Relaxed surfaces of FeTaO4 (P2/c)

Miller indices refer to the conventional cell with roughly a = 4.6 Å, b = 5.6 Å, c = 5.0 Å, beta = 89.9°. A slab's termination, or an adsorbate's site, needn't be the most stable one. Unless it was free, the lattice is the bulk crystal's, which may come from another functional.

A (010) slab with NH3 added as an adsorbate (Fe8H3NO32Ta8), relaxed in r2SCAN with the first 30 atoms held:
52
Lattice="4.999 0 0 -0.0377 9.2958 0 0 0 24.8455" pbc="T T F"
O 2.721 1.178 6.209
O 4.759 3.47 6.209
O 2.702 5.826 6.209
O 4.74 8.118 6.209
Fe 1.24 2.324 6.698
Fe 1.222 6.972 6.698
Ta 3.749 0 7.258
Ta 3.73 4.648 7.258
O 0.342 1.065 7.756
O 2.138 3.583 7.756
O 0.323 5.713 7.756
O 2.12 8.231 7.756
O 2.873 1.043 8.983
O 4.607 3.605 8.983
O 2.854 5.691 8.983
O 4.588 8.253 8.983
Ta 1.25 0 9.405
Ta 1.231 4.648 9.405
Fe 3.74 2.324 10.196
Fe 3.721 6.972 10.196
O 0.409 1.249 10.537
O 2.071 3.399 10.537
O 0.391 5.896 10.537
O 2.052 8.047 10.537
O 2.909 1.249 11.808
O 4.571 3.399 11.808
O 2.89 5.896 11.808
O 4.552 8.047 11.808
Fe 1.24 2.324 12.149
Fe 1.222 6.972 12.149
Ta 3.632 9.237 12.933
Ta 3.836 4.706 12.954
O 0.266 1.07 13.354
O 2.246 3.568 13.356
O 1.99 8.249 13.362
O 0.43 5.752 13.457
O 4.812 3.556 14.513
O 4.444 8.252 14.53
O 2.787 0.961 14.657
O 3.041 5.636 14.708
Ta 1.098 0.039 15.053
Ta 1.51 4.449 15.105
Fe 3.84 2.287 15.49
Fe 4.458 6.74 15.652
O 0.211 1.265 16.174
O 2.441 3.305 16.215
O 1.241 7.989 16.269
O 0.557 5.426 16.357
H 2.505 7.445 17.173
N 3.479 7.166 17.419
H 3.952 7.925 17.895
H 3.481 6.351 18.022

A (010) slab with NH3 added as an adsorbate (Fe8H3NO32Ta8), relaxed in r2SCAN with the first 30 atoms held:
52
Lattice="4.999 0 0 -0.0377 9.2958 0 0 0 24.8455" pbc="T T F"
O 2.721 1.178 6.209
O 4.759 3.47 6.209
O 2.702 5.826 6.209
O 4.74 8.118 6.209
Fe 1.24 2.324 6.698
Fe 1.222 6.972 6.698
Ta 3.749 0 7.258
Ta 3.73 4.648 7.258
O 0.342 1.065 7.756
O 2.138 3.583 7.756
O 0.323 5.713 7.756
O 2.12 8.231 7.756
O 2.873 1.043 8.983
O 4.607 3.605 8.983
O 2.854 5.691 8.983
O 4.588 8.253 8.983
Ta 1.25 0 9.405
Ta 1.231 4.648 9.405
Fe 3.74 2.324 10.196
Fe 3.721 6.972 10.196
O 0.409 1.249 10.537
O 2.071 3.399 10.537
O 0.391 5.896 10.537
O 2.052 8.047 10.537
O 2.909 1.249 11.808
O 4.571 3.399 11.808
O 2.89 5.896 11.808
O 4.552 8.047 11.808
Fe 1.24 2.324 12.149
Fe 1.222 6.972 12.149
Ta 3.751 4.662 12.936
Ta 3.684 9.279 12.949
O 0.339 1.052 13.358
O 2.135 3.602 13.359
O 0.382 5.689 13.358
O 2.056 8.256 13.365
O 2.804 1.086 14.563
O 4.658 3.595 14.586
O 2.867 5.722 14.596
O 4.568 8.237 14.644
Ta 1.19 0.034 15.079
Ta 1.265 4.642 15.061
Fe 3.729 2.326 15.603
Fe 3.679 6.952 15.759
O 0.346 5.835 16.142
O 0.189 1.222 16.161
O 2.302 3.5 16.178
O 2.174 8.217 16.151
H 3.014 5.115 17.558
N 3.055 6.128 17.653
H 2.116 6.479 17.807
H 3.651 6.365 18.436

A (010) slab with NH3 added as an adsorbate (Fe8H3NO32Ta8), relaxed in HSE06+D4 with the first 30 atoms held:
52
Lattice="4.999 0 0 -0.0377 9.2958 0 0 0 24.8455" pbc="T T F"
O 2.721 1.178 6.209
O 4.759 3.47 6.209
O 2.702 5.826 6.209
O 4.74 8.118 6.209
Fe 1.24 2.324 6.698
Fe 1.222 6.972 6.698
Ta 3.749 0 7.258
Ta 3.73 4.648 7.258
O 0.342 1.065 7.756
O 2.138 3.583 7.756
O 0.323 5.713 7.756
O 2.12 8.231 7.756
O 2.873 1.043 8.983
O 4.607 3.605 8.983
O 2.854 5.691 8.983
O 4.588 8.253 8.983
Ta 1.25 0 9.405
Ta 1.231 4.648 9.405
Fe 3.74 2.324 10.196
Fe 3.721 6.972 10.196
O 0.409 1.249 10.537
O 2.071 3.399 10.537
O 0.391 5.896 10.537
O 2.052 8.047 10.537
O 2.909 1.249 11.808
O 4.571 3.399 11.808
O 2.89 5.896 11.808
O 4.552 8.047 11.808
Fe 1.24 2.324 12.149
Fe 1.222 6.972 12.149
Ta 3.752 4.663 12.924
Ta 3.683 9.278 12.936
O 0.332 1.048 13.344
O 2.141 3.605 13.346
O 0.379 5.683 13.342
O 2.058 8.262 13.351
O 2.798 1.084 14.538
O 4.663 3.6 14.559
O 2.864 5.719 14.565
O 4.568 8.242 14.617
Ta 1.267 4.642 15.032
Ta 1.189 0.035 15.052
Fe 3.729 2.327 15.557
Fe 3.678 6.952 15.715
O 0.186 1.221 16.124
O 2.307 3.505 16.143
O 0.346 5.833 16.1
O 2.172 8.219 16.116
H 2.993 5.113 17.488
N 3.065 6.123 17.601
H 2.142 6.498 17.782
H 3.685 6.324 18.373
